Relaxed structures: amorphous SiO2/HfO2 with an oxide layer of 50% Mo and 50% Pa

Each slab has the added oxide between SiO2 below and HfO2 above. Learned potentials melted, quenched and relaxed it. DFT then relaxed only its middle, for up to 12 steps.

A slab (Hf24Mo4O118Pa4Si24), relaxed in r2SCAN:
174
Lattice="10.5 0 0 0 10.5 0 0 0 30" pbc="T T F"
O 6.418 1.572 5.211
O 6.151 4.342 5.237
O 4.098 6.416 5.212
O 1.29 6.825 5.256
O 8.534 3.008 5.384
O 9.166 7.465 5.356
O 7.341 9.453 5.518
O 0.769 2.7 5.783
Si 6.956 3.012 5.78
O 10.021 4.987 5.846
Si 5.498 5.743 5.844
O 6.619 6.899 5.788
O 4.811 10.078 5.776
Si 6.309 0.128 5.97
Si 10.364 6.546 5.986
Si 2.75 7.057 5.951
Si 7.791 7.989 6.071
O 2.642 0.963 6.241
Si 9.867 3.431 6.191
O 2.774 8.665 6.182
Si 3.431 10.082 6.605
Si 2.055 2.389 6.739
O 3.116 3.634 6.759
O 2.64 6.227 7.345
O 6.863 2.955 7.413
O 5.06 5.32 7.351
O 6.517 0.387 7.555
O 10.346 6.828 7.597
Si 3.524 4.917 7.704
O 8.091 8.083 7.678
O 9.66 3.035 7.766
O 3.594 10.123 8.211
O 1.585 2.335 8.297
Si 6.589 1.735 8.441
Si 9.029 7.041 8.517
O 8.13 5.674 8.691
Si 0.068 2.337 8.916
O 5.223 2.111 9.211
O 3.348 4.718 9.279
O 10.036 0.852 9.406
O 7.681 1.639 9.606
Si 3.855 9.872 9.811
O 9.6 7.66 9.886
Si 7.255 5.616 10.068
O 5.338 9.254 10.116
O 0.001 3.371 10.153
O 5.819 4.9 10.178
O 6.961 7.192 10.313
Si 8.689 0.641 10.376
O 2.692 8.993 10.519
Si 4.261 4.745 10.595
O 7.9 9.725 10.632
O 3.711 0.745 10.67
Si 4.774 1.937 10.763
Si 6.644 8.672 10.926
O 8.269 4.74 11.012
Si 9.852 4.388 11.207
O 0.211 5.757 11.248
O 4.075 3.306 11.302
Si 10.086 7.264 11.373
O 3.761 5.816 11.677
O 9.188 1.213 11.796
O 5.953 1.744 11.841
O 0.62 8.355 11.925
Si 2.114 8.968 12.047
O 8.845 7.147 12.395
O 6.37 8.306 12.494
O 9.998 3.639 12.655
O 3.024 7.955 12.913
O 2.115 10.328 12.941
Si 9.389 2.158 13.093
Si 3.201 6.374 13.087
O 6.728 5.058 13.514
O 1.804 5.725 13.62
O 7.894 2.331 13.708
Pa 5.868 2.805 13.719
O 3.938 2.271 13.844
Pa 7.386 6.926 13.884
O 0.019 1.474 14.049
O 4.314 6.121 14.255
O 8.234 9.168 14.298
O 6.118 0.516 14.46
Pa 2.067 1.151 14.637
O 9.168 6.292 14.938
Pa 0.38 5.058 15.073
O 9.443 3.604 15.174
O 1.878 3.2 15.289
Mo 7.329 10.186 15.401
O 3.48 8.115 15.822
O 5.476 3.48 15.957
O 8.576 0.753 16.106
Mo 4.086 6.573 16.14
O 3.334 1.259 16.226
O 5.949 6.233 16.226
O 2.772 5.352 16.341
O 6.604 8.734 16.288
Hf 9.654 2.43 16.728
Hf 3.49 3.216 16.716
O 0.763 7.399 16.775
O 0.638 0.972 16.889
O 6.267 0.815 17.034
O 0.274 4.276 17.095
Hf 6.421 4.432 17.552
O 7.978 3.046 17.776
O 4.378 7.062 18.096
Hf 6.249 7.854 18.112
O 4.548 4.628 18.176
O 7.34 6.136 18.184
O 2.3 3.044 18.315
Mo 0.47 7.583 18.435
O 9.866 9.161 18.423
O 4.735 2.141 18.473
O 4.751 9.608 18.541
O 9.85 6.119 18.622
Mo 5.83 0.648 18.668
O 7.209 9.611 18.655
Hf 0.617 0.418 18.802
O 10.219 2.393 18.846
Hf 0.775 4.359 19.041
O 1.81 6.326 19.079
O 1.742 8.976 19.055
O 2.205 0.825 19.917
O 7.121 1.209 19.867
Hf 8.481 2.689 19.946
O 7.278 4.262 19.902
Hf 3.682 5.797 19.868
Hf 3.415 2.581 20.047
Hf 8.326 5.997 20.055
O 7.185 7.669 20.128
Hf 8.542 9.296 20.107
Hf 3.414 9.519 20.087
O 9.748 0.5 20.427
O 2.219 4.258 20.415
O 4.62 0.674 20.549
O 9.806 4.305 20.514
O 9.8 7.716 20.538
O 4.673 4.168 20.614
O 4.252 7.684 20.552
O 3.37 2.453 22.18
O 8.62 2.453 22.183
O 3.37 5.955 22.18
O 8.62 5.953 22.183
O 3.37 9.453 22.18
O 8.62 9.451 22.182
O 0.647 2.45 22.383
O 5.899 2.452 22.378
O 0.647 5.949 22.381
O 5.899 5.951 22.377
O 0.648 9.45 22.38
O 5.898 9.452 22.377
Hf 4.787 0.703 22.665
Hf 10.037 0.698 22.667
Hf 4.787 4.202 22.663
Hf 10.035 4.199 22.669
Hf 4.786 7.702 22.663
Hf 10.035 7.699 22.668
Hf 2.123 2.449 23.767
Hf 7.372 2.45 23.768
Hf 2.123 5.949 23.768
Hf 7.372 5.951 23.768
Hf 2.124 9.448 23.767
Hf 7.371 9.451 23.767
O 3.42 0.701 24.137
O 8.669 0.7 24.14
O 3.418 4.201 24.136
O 8.668 4.202 24.141
O 3.419 7.702 24.139
O 8.669 7.702 24.142
O 0.978 0.698 24.193
O 6.227 0.702 24.19
O 0.978 4.199 24.195
O 6.227 4.203 24.191
O 0.979 7.699 24.192
O 6.228 7.702 24.189

A slab (Hf24Mo4O118Pa4Si24), relaxed in r2SCAN:
174
Lattice="10.5 0 0 0 10.5 0 0 0 30" pbc="T T F"
O 5.259 4.156 5.124
O 2.559 4.74 5.055
O 4.433 6.752 5.068
O 10.474 4.151 5.391
Si 4.066 5.213 5.502
O 2.59 8.597 5.501
O 5.955 1.586 5.609
O 5.133 9.379 5.564
O 7.864 3.404 5.802
O 10.284 9.016 5.779
Si 4.122 8.143 5.907
Si 6.244 3.152 5.989
Si 1.242 4.993 6.006
O 0.971 6.608 6.037
O 7.634 10.082 6.065
Si 6.064 0.06 6.223
Si 1.165 8.214 6.209
Si 9.262 3.897 6.466
Si 8.955 9.348 6.705
O 3.843 5.244 7.101
O 9.126 5.378 7.108
O 8.441 7.936 7.279
O 5.896 3.523 7.534
O 4.256 7.725 7.506
O 1.379 4.453 7.558
O 5.434 0.229 7.722
O 9.848 2.943 7.681
O 1.408 8.662 7.742
O 6.817 6.023 7.882
O 9.446 10.3 7.919
Si 8.358 6.497 7.958
Si 3.867 6.323 8.295
Si 6.134 4.733 8.596
Si 0.545 3.571 8.655
O 0.259 6.789 8.884
Si 1.48 7.809 9.092
Si 5.715 0.362 9.294
O 1.521 2.474 9.318
O 4.848 5.46 9.292
O 2.715 6.801 9.283
O 7.287 0.083 9.521
Si 8.889 10.363 9.471
O 8.508 6.316 9.566
O 7.062 4.073 9.746
O 5.283 1.855 9.817
O 10.445 4.447 9.904
Si 9.993 5.99 10.063
O 4.755 9.847 10.149
O 9.607 1.062 10.283
O 9.221 9.008 10.305
O 1.274 8.642 10.462
Si 1.974 2.1 10.83
O 2.495 0.56 10.902
Si 4.801 2.373 11.284
O 3.284 2.998 11.268
Si 7.269 3.936 11.337
Si 10.375 8.413 11.287
Si 3.87 10.344 11.418
O 10.23 6.781 11.451
O 8.525 2.989 11.637
Si 9.653 1.845 11.71
O 0.709 2.343 11.821
O 5.87 3.359 11.95
O 6.675 8.175 12.005
O 7.511 5.36 12.063
O 4.711 1.024 12.193
O 3.598 9.204 12.522
O 10.361 9.077 12.731
O 4.815 6.332 12.769
Mo 6.458 6.715 12.84
O 9.312 0.933 13
Si 9.626 10.048 13.812
O 9.611 3.97 13.996
O 2.891 0.633 14.42
Mo 3.275 9.338 14.364
O 8.235 9.424 14.374
O 2.115 8.129 14.459
O 6.937 6.995 14.604
O 4.842 8.848 15.119
O 0.08 10.242 15.069
O 0.8 2.198 15.167
Pa 3.395 2.746 15.248
O 5.402 2.121 15.372
O 4.882 4.778 15.357
Mo 9.818 3.159 15.45
O 2.272 4.368 15.494
O 8.149 2.317 15.68
Pa 6.989 8.705 15.909
Si 6.719 1.811 16.301
O 6.804 0.198 16.464
O 2.633 9.586 16.501
O 10.18 4.493 16.577
Hf 0.939 0.434 16.697
O 0.408 7.167 16.754
Hf 1.387 5.559 16.947
O 2.787 1.715 16.966
Mo 4.859 5.314 17.008
O 6.504 5.971 17.134
O 3.424 6.521 17.054
O 0.039 1.986 17.614
O 4.017 3.796 17.619
O 6.469 2.544 17.705
O 8.11 8.189 17.679
O 5.53 8.353 17.826
O 10.359 9.734 17.828
Pa 3.502 8.67 18.094
Hf 10.066 7.89 18.38
Hf 3.418 2.033 18.912
O 1.206 5.431 18.868
O 2.116 0.247 18.984
O 4.823 0.459 19.026
O 5.177 5.896 19.144
Hf 6.829 7.163 19.119
O 1.644 8.158 19.104
O 8.619 3.47 19.222
O 8.669 6.368 19.281
O 8.503 0.943 19.433
Hf 10.205 2.221 19.523
Hf 6.93 2.326 19.622
O 1.856 2.912 19.795
O 4.847 3.01 20.002
O 3.777 8.696 20.28
O 6.853 8.906 20.311
O 9.98 8.778 20.4
Hf 1.449 4.799 20.746
Hf 8.697 4.922 20.744
Pa 1.549 9.692 20.682
Hf 5.174 4.834 20.828
Hf 8.489 10.037 20.803
Hf 5.097 10.121 20.787
O 10.282 3.604 21.046
O 6.974 3.738 21.048
O 10.442 0.732 21.154
O 6.803 6.22 21.175
O 3.316 0.625 21.3
O 6.754 0.867 21.269
O 3.3 5.605 21.261
O 10.422 6.079 21.328
O 1.588 4.882 22.923
O 5.089 4.882 22.923
O 8.59 4.881 22.922
O 1.589 10.13 22.925
O 5.088 10.131 22.924
O 8.591 10.131 22.925
O 1.589 2.156 23.117
O 5.089 2.157 23.119
O 8.587 2.157 23.116
O 1.588 7.408 23.115
O 5.089 7.408 23.118
O 8.588 7.407 23.116
Hf 3.338 1.042 23.407
Hf 6.838 1.042 23.408
Hf 10.337 1.042 23.406
Hf 3.338 6.293 23.405
Hf 6.838 6.293 23.406
Hf 10.338 6.292 23.405
Hf 1.589 3.628 24.506
Hf 5.089 3.628 24.506
Hf 8.588 3.629 24.506
Hf 1.589 8.878 24.507
Hf 5.09 8.878 24.508
Hf 8.59 8.878 24.508
O 3.339 2.481 24.932
O 6.838 2.48 24.935
O 10.338 2.481 24.929
O 3.338 4.922 24.88
O 6.84 4.921 24.879
O 10.338 4.922 24.88
O 3.338 7.73 24.931
O 6.839 7.73 24.933
O 10.339 7.73 24.931
O 3.338 10.172 24.883
O 6.838 10.171 24.882
O 10.339 10.172 24.882

A slab (Hf24Mo4O118Pa4Si24), relaxed in r2SCAN:
174
Lattice="10.5 0 0 0 10.5 0 0 0 30" pbc="T T F"
O 8.712 0.802 5.072
O 3.571 0.845 5.239
O 0.924 1.578 5.186
O 3.072 6.178 5.227
O 9.361 3.34 5.314
O 2.744 3.464 5.327
O 8.337 8.736 5.513
O 6.132 10.405 5.47
O 0.664 5.128 5.635
Si 9.87 1.815 5.651
O 8.807 6.131 5.723
O 4.128 8.732 5.697
Si 2.43 1.911 5.755
Si 7.721 10.218 5.815
Si 2.249 4.91 5.876
Si 4.583 10.281 5.996
Si 9.651 4.77 6.057
Si 3.612 7.319 6.284
Si 8.448 7.494 6.553
O 4.711 6.505 7.162
O 7.008 7.413 7.247
O 9.931 1.533 7.255
O 2.352 7.602 7.293
O 2.51 1.845 7.383
O 7.852 10.403 7.428
O 2.392 4.998 7.501
O 4.439 0.126 7.599
O 9.295 4.494 7.63
O 9.434 7.773 7.831
O 7.606 2.42 7.924
O 6.715 4.896 8.012
Si 6.062 6.389 8.022
Si 8.604 1.15 8.108
Si 2.115 6.365 8.332
Si 3.667 1.329 8.401
Si 7.96 3.932 8.382
O 4.771 2.489 8.777
O 0.707 6.402 9.038
Si 9.92 7.334 9.279
O 3.185 6.723 9.489
O 9.024 0.675 9.591
O 6.044 6.91 9.564
O 2.938 0.614 9.692
O 8.307 3.934 9.983
O 2.828 3.965 10.022
O 10.215 8.724 9.99
Si 4.378 3.411 10.107
O 9.034 6.361 10.204
O 5.302 4.669 10.478
Si 9.714 10.128 10.623
O 0.298 4.26 10.78
Si 9.298 4.882 10.866
Si 5.672 6.183 10.96
Si 2.983 7.23 11.008
Si 2.246 10.422 11.015
O 0.652 0.225 11.085
O 2.533 8.793 11.12
Si 1.826 4.462 11.216
O 4.475 2.425 11.371
O 2.043 6.035 11.658
O 4.445 6.993 11.66
O 8.607 9.699 11.726
O 6.751 6.122 12.138
O 2.815 0.715 12.322
O 9.098 1.907 12.449
O 2.299 3.493 12.467
O 9.042 5.08 12.455
Si 3.406 2.193 12.565
Si 7.972 6.057 13.232
Si 8.181 9.183 13.208
O 8.568 7.595 13.374
O 6.548 9.152 13.496
O 4.078 2.587 13.953
Mo 8.963 1.768 14.125
O 8.844 10.313 14.203
O 4.887 6.728 14.398
O 7.398 2.518 14.481
Pa 3.716 4.708 14.502
O 2.018 5.774 14.574
O 10.178 2.985 14.706
O 7.641 5.39 14.657
Mo 5.59 8.296 14.902
O 1.813 0.661 15.195
O 4.264 9.165 15.442
O 2.291 3.609 15.758
Pa 0.381 4.939 15.81
O 5.11 4.244 15.86
O 9.896 6.893 15.915
O 6.59 10.379 16.148
O 6.683 7.835 16.223
O 8.879 1.488 16.419
Mo 2.255 1.784 16.399
Pa 7.136 3.839 16.416
O 9.043 4.685 16.953
O 3.733 1.355 17.114
Mo 7.824 0.323 17.216
O 8.738 9.242 17.307
Pa 8.507 7.044 17.376
O 0.946 1.92 17.626
O 6.644 2.103 17.589
O 1.093 5.431 17.567
O 6.699 5.546 17.6
O 7.412 0.166 19.127
O 9.931 7.171 19.207
O 7.398 7.413 19.245
O 2.129 0.189 19.441
O 2.133 3.726 19.433
O 4.894 3.789 19.424
O 7.373 3.799 19.44
O 4.968 0.232 19.542
O 10.123 0.225 19.495
O 10.14 3.743 19.528
O 1.998 7.328 19.476
O 4.901 7.311 19.499
Hf 6.123 2.084 19.641
Hf 0.926 2.012 19.718
Hf 0.973 5.431 19.657
Hf 6.126 5.485 19.684
Hf 6.057 9.014 19.853
Hf 0.997 9.067 19.851
Hf 3.506 3.749 20.941
Hf 8.756 3.766 20.937
Hf 8.776 7.264 20.948
Hf 3.505 0.299 20.971
Hf 8.783 0.272 20.953
O 7.599 1.929 21.044
Hf 3.46 7.238 20.965
O 7.597 5.609 21.104
O 2.357 1.992 21.21
O 2.373 5.502 21.172
O 7.595 9.048 21.169
O 2.373 9.03 21.31
O 4.882 2.044 21.38
O 10.109 1.989 21.416
O 4.881 5.506 21.385
O 10.135 5.597 21.358
O 10.153 8.934 21.39
O 4.876 8.999 21.455
O 3.73 0.268 23.086
O 8.983 0.262 23.084
O 3.731 3.755 23.077
O 8.986 3.773 23.076
O 3.737 7.245 23.082
O 8.989 7.273 23.075
O 1.009 0.264 23.291
O 6.255 0.265 23.28
O 1.008 3.766 23.278
O 6.26 3.764 23.264
O 1.016 7.267 23.275
O 6.262 7.261 23.266
Hf 5.139 2.016 23.566
Hf 10.396 2.017 23.569
Hf 5.14 5.511 23.56
Hf 10.396 5.519 23.562
Hf 5.147 9.01 23.564
Hf 10.396 9.014 23.573
Hf 2.481 0.262 24.674
Hf 7.727 0.266 24.665
Hf 2.48 3.763 24.665
Hf 7.724 3.769 24.657
Hf 2.479 7.258 24.667
Hf 7.73 7.264 24.657
O 3.77 2.015 25.043
O 9.016 2.023 25.031
O 3.769 5.502 25.037
O 9.016 5.523 25.027
O 3.771 9.006 25.031
O 9.019 9.015 25.04
O 1.329 2.017 25.099
O 6.577 2.022 25.09
O 1.326 5.517 25.095
O 6.575 5.515 25.086
O 1.331 9.009 25.104
O 6.58 9.012 25.088

A slab (Hf24Mo4O118Pa4Si24), relaxed in r2SCAN:
174
Lattice="10.5 0 0 0 10.5 0 0 0 30" pbc="T T F"
O 4.519 5.859 5.082
O 6.736 7.377 5.221
O 4.384 8.617 5.184
O 4.951 3.143 5.417
O 5.227 0.574 5.619
O 8.844 5.83 5.56
Si 5.155 7.275 5.605
O 8.979 3.137 5.758
O 2.621 10.382 5.871
O 0.638 4.596 6.016
Si 4.517 4.554 6.073
Si 4.161 9.939 6.09
Si 8.043 7.101 6.156
O 9.036 8.365 6.218
O 8.569 0.456 6.265
O 1.422 2.11 6.326
Si 9.541 4.578 6.275
Si 5.426 1.963 6.434
Si 8.461 1.982 6.78
O 3.075 4.313 6.767
Si 1.598 0.597 6.907
Si 1.624 3.633 6.88
O 6.899 2.22 6.999
Si 9.264 9.726 7.055
O 0.322 10.137 7.099
O 5.689 4.797 7.18
O 5.017 7.252 7.232
O 7.51 6.721 7.654
O 4.37 9.854 7.73
O 4.508 1.939 7.788
O 9.303 4.631 7.909
Si 6.006 6.187 7.952
O 9.339 2.092 8.162
O 2.257 0.732 8.385
O 1.1 3.578 8.433
O 8.564 9.489 8.522
Si 3.866 0.668 8.571
Si 10.008 3.449 8.794
O 5.711 6.03 9.522
O 4.552 0.526 10.001
Si 8.449 9.469 10.142
O 4.993 8.387 10.28
O 9.821 3.381 10.397
O 8.735 7.907 10.466
O 10.398 5.783 10.688
Si 4.935 6.837 10.682
O 6.969 9.984 10.659
Si 5.327 9.862 10.833
O 9.674 10.224 10.929
O 3.418 6.299 11.056
Si 0.138 4.348 11.423
Si 9.614 6.991 11.42
O 1.648 3.833 11.567
O 1.698 10.361 12.026
Si 0.09 0.051 12.241
O 5.466 6.456 12.202
O 4.51 10.014 12.246
O 3.288 1.855 12.33
O 0.346 7.67 12.276
O 8.5 6.413 12.485
Si 3.962 5.865 12.575
Si 3.151 0.296 12.71
O 10.136 1.573 12.66
Si 2.659 3.276 12.712
O 3.931 4.265 12.793
O 10.074 4.494 12.964
O 7.638 0.314 13.328
O 7.285 3.059 13.335
Mo 8.463 1.76 13.566
O 10.2 9.673 13.596
Si 9.19 5.646 13.722
O 3.182 6.509 13.816
Si 0.32 8.188 13.829
O 1.815 3.203 14.1
O 3.047 0.114 14.316
O 9.939 6.94 14.52
O 5.946 8.327 14.576
O 1.583 8.31 14.824
O 5.897 5.562 14.88
O 8.538 5.002 15.023
O 8.613 2.05 15.308
O 5.803 1.262 15.415
O 0.916 1.385 15.728
Hf 2.514 6.597 15.67
Mo 5.846 7.1 15.714
Pa 6.781 3.438 15.767
Mo 1.78 3.052 15.992
O 2.731 4.67 15.969
Pa 2.311 10.396 16.27
O 4.172 7.238 16.545
O 3.1 2.095 16.677
O 7.376 7.129 16.693
O 0.762 6.472 16.781
O 5.22 3.84 16.894
Mo 6.177 0.436 16.952
Pa 9.314 6.163 16.998
O 7.41 9.7 17.004
O 0.59 3.733 17.159
O 0.872 9.417 17.235
O 4.448 10.009 17.167
O 7.118 1.878 17.435
O 7.93 4.444 17.352
O 9.301 7.846 18.831
O 2.477 0.131 18.919
O 2.452 5.354 18.945
O 5.993 0.199 18.989
O 9.595 5.329 18.991
O 6.047 5.416 19.019
O 2.458 2.835 19.138
Pa 4.27 4.165 19.051
O 2.556 8.114 19.115
O 5.965 8.172 19.131
O 9.491 10.438 19.126
O 9.496 2.843 19.266
O 6.014 2.917 19.31
Hf 0.792 9.414 19.294
Hf 4.227 9.371 19.338
Hf 7.751 9.356 19.319
Hf 0.762 4.024 19.411
Hf 7.762 4.06 19.427
Hf 9.482 1.377 20.638
Hf 2.512 1.456 20.626
Hf 2.489 6.708 20.566
Hf 9.513 6.72 20.593
Hf 6.001 6.751 20.58
Hf 5.983 1.464 20.693
O 4.235 5.587 20.742
O 0.793 0.314 20.821
O 4.238 0.271 20.805
O 7.69 0.268 20.823
O 0.752 5.544 20.823
O 7.797 5.555 20.808
O 0.664 8.09 20.95
O 4.254 8.086 21.047
O 7.803 8.099 21.001
O 0.789 2.822 21.089
O 4.21 2.812 21.063
O 7.741 2.785 21.117
O 2.501 1.68 22.744
O 5.993 1.678 22.745
O 9.488 1.677 22.746
O 2.498 6.936 22.719
O 5.991 6.931 22.723
O 9.489 6.932 22.72
O 2.498 4.206 22.929
O 5.993 4.204 22.939
O 9.494 4.203 22.935
O 2.5 9.463 22.917
O 6.003 9.461 22.92
O 9.498 9.461 22.918
Hf 0.746 3.092 23.227
Hf 4.245 3.088 23.231
Hf 7.743 3.09 23.233
Hf 0.748 8.346 23.198
Hf 4.249 8.344 23.199
Hf 7.748 8.343 23.202
Hf 2.501 0.422 24.322
Hf 6 0.422 24.324
Hf 9.498 0.422 24.323
Hf 2.497 5.684 24.308
Hf 5.993 5.684 24.315
Hf 9.495 5.684 24.31
O 0.747 1.717 24.697
O 4.247 1.716 24.706
O 7.743 1.718 24.707
O 0.748 4.536 24.744
O 7.745 4.537 24.75
O 0.745 6.976 24.669
O 4.243 6.976 24.677
O 7.743 6.976 24.678
O 0.75 9.774 24.736
O 4.251 9.772 24.736
O 7.752 9.773 24.741
O 4.242 4.534 24.752

A slab (Hf24Mo4O118Pa4Si24), relaxed in r2SCAN:
174
Lattice="10.5 0 0 0 10.5 0 0 0 30" pbc="T T F"
O 7.79 6.24 5.116
O 10.41 6.859 5.106
O 4.939 6.402 5.168
O 6.233 4.165 5.341
O 9.533 4.225 5.446
O 2.525 7.428 5.491
O 0.733 9.463 5.477
O 2.498 0.951 5.656
O 7.831 2.153 5.738
Si 6.339 5.727 5.671
Si 9.263 5.832 5.698
O 10.414 1.648 5.762
Si 0.988 7.881 5.826
O 5.089 1.95 5.9
Si 1.001 0.464 6.104
Si 6.422 2.822 6.208
Si 9.294 2.764 6.172
Si 3.802 6.824 6.283
Si 3.625 1.691 6.567
O 2.949 3.075 7.054
O 4.55 7.909 7.248
O 3.467 5.588 7.316
O 6.349 5.993 7.278
O 9.305 6.053 7.323
O 0.857 7.606 7.429
O 0.977 0.293 7.71
O 1.061 4.887 7.665
O 3.947 0.714 7.801
O 9.174 3.035 7.795
O 6.599 3.22 7.795
O 7.126 8.416 7.753
Si 2.572 4.368 7.928
Si 5.906 7.375 7.983
Si 0.24 6.236 8.058
O 9.079 9.995 8.441
O 6.504 0.295 8.546
Si 7.905 3.385 8.773
Si 7.565 9.588 8.771
Si 0.051 10.489 9.029
Si 4.963 0.491 9.072
O 7.953 4.908 9.217
O 3.136 4.559 9.439
O 5.461 6.707 9.381
O 10.259 6.144 9.657
O 4.52 9.529 9.685
O 0.016 1.351 9.935
O 7.884 2.419 10.028
Si 4.304 5.648 9.964
O 4.983 1.766 10.122
O 0.675 9.365 10.075
Si 8.847 5.604 10.351
O 7.48 9.214 10.371
O 3.425 6.904 10.59
O 5.275 4.541 10.667
Si 4.081 8.423 10.826
O 7.949 6.804 10.904
Si 5.183 2.99 11.226
Si 7.082 8.049 11.432
Si 0.169 1.684 11.538
Si 8.121 2.952 11.549
O 8.882 4.419 11.504
O 5.464 8.097 11.619
O 2.903 9.215 11.595
Si 1.301 9.432 11.604
O 1.083 2.921 11.988
O 6.59 2.881 12.121
O 0.912 0.398 12.183
O 9.17 1.895 12.176
O 3.912 2.987 12.189
O 0.715 8.431 12.738
O 7.483 8.035 13.022
Pa 2.425 3.157 13.685
O 1.04 4.848 14.365
Si 0.824 8.742 14.355
O 6.963 10.389 14.445
Mo 6.488 7.387 14.489
O 4.886 7.885 14.471
O 3.873 1.76 14.582
O 6.48 5.655 14.644
O 3.78 4.359 14.775
O 9.765 9.107 14.802
O 1.904 9.847 14.779
O 9.25 1.277 15.052
O 1.229 7.357 15.113
Mo 8.389 10.255 15.348
O 1.406 2.228 15.446
Pa 5.354 3.407 15.76
Mo 0.542 5.759 15.826
O 7.326 8.158 15.931
O 9.486 6.634 16.048
Pa 2.907 0.7 16.228
O 7.032 2.729 16.256
O 10.024 4.171 16.36
Pa 10.122 2.189 16.916
O 4.131 2.24 17.06
O 8.152 10.359 17.132
O 0.788 0.307 17.239
O 4.193 9.954 17.28
O 1.456 5.649 17.364
O 4.627 4.921 17.55
Hf 8.311 7.356 17.552
O 7.27 5.79 17.736
O 0.98 2.86 18.247
O 6.894 8.372 18.836
O 9.526 6.147 18.927
O 9.607 8.773 18.944
O 2.624 0.939 18.995
O 9.556 0.952 19.033
O 6.085 3.517 19.146
O 9.307 3.617 19.081
Hf 0.645 4.727 19.094
O 2.437 8.933 19.12
O 6.084 0.55 19.206
Hf 4.207 10.208 19.239
Hf 0.847 10.296 19.237
O 2.744 4.01 19.317
Mo 4.446 4.769 19.259
Hf 7.912 10.216 19.311
Hf 7.735 4.917 19.487
O 3.609 6.354 19.648
O 5.867 5.788 20.101
O 0.988 6.375 20.451
Hf 6.068 2.147 20.647
Hf 2.566 2.336 20.561
Hf 9.567 2.292 20.646
Hf 9.743 7.51 20.572
Hf 6.347 7.646 20.635
Hf 2.521 7.675 20.614
O 0.861 1.148 20.797
O 4.261 1.144 20.84
O 7.874 1.127 20.855
O 8.032 6.438 20.891
O 4.494 8.742 20.873
O 0.765 3.697 20.988
O 7.838 3.626 21.147
O 4.409 3.657 21.057
O 0.788 8.925 21.07
O 7.933 8.991 21.074
O 2.63 2.524 22.728
O 6.128 2.523 22.728
O 9.629 2.524 22.729
O 2.627 7.774 22.729
O 6.129 7.774 22.731
O 9.629 7.774 22.731
O 2.632 5.049 22.921
O 6.129 5.048 22.925
O 9.63 5.047 22.928
O 2.63 10.299 22.924
O 6.132 10.298 22.924
O 9.629 10.298 22.929
Hf 0.881 3.935 23.212
Hf 4.38 3.934 23.213
Hf 7.878 3.935 23.213
Hf 0.88 9.184 23.216
Hf 4.38 9.186 23.213
Hf 7.879 9.185 23.218
Hf 2.631 1.271 24.311
Hf 6.13 1.27 24.311
Hf 9.63 1.27 24.313
Hf 2.631 6.519 24.311
Hf 6.129 6.519 24.314
Hf 9.631 6.519 24.314
O 0.88 0.122 24.738
O 4.381 0.123 24.738
O 7.879 0.122 24.742
O 0.88 2.561 24.682
O 4.379 2.563 24.684
O 7.876 2.562 24.684
O 0.883 5.37 24.737
O 4.38 5.372 24.74
O 7.878 5.373 24.738
O 0.88 7.809 24.686
O 4.376 7.813 24.683
O 7.879 7.812 24.689
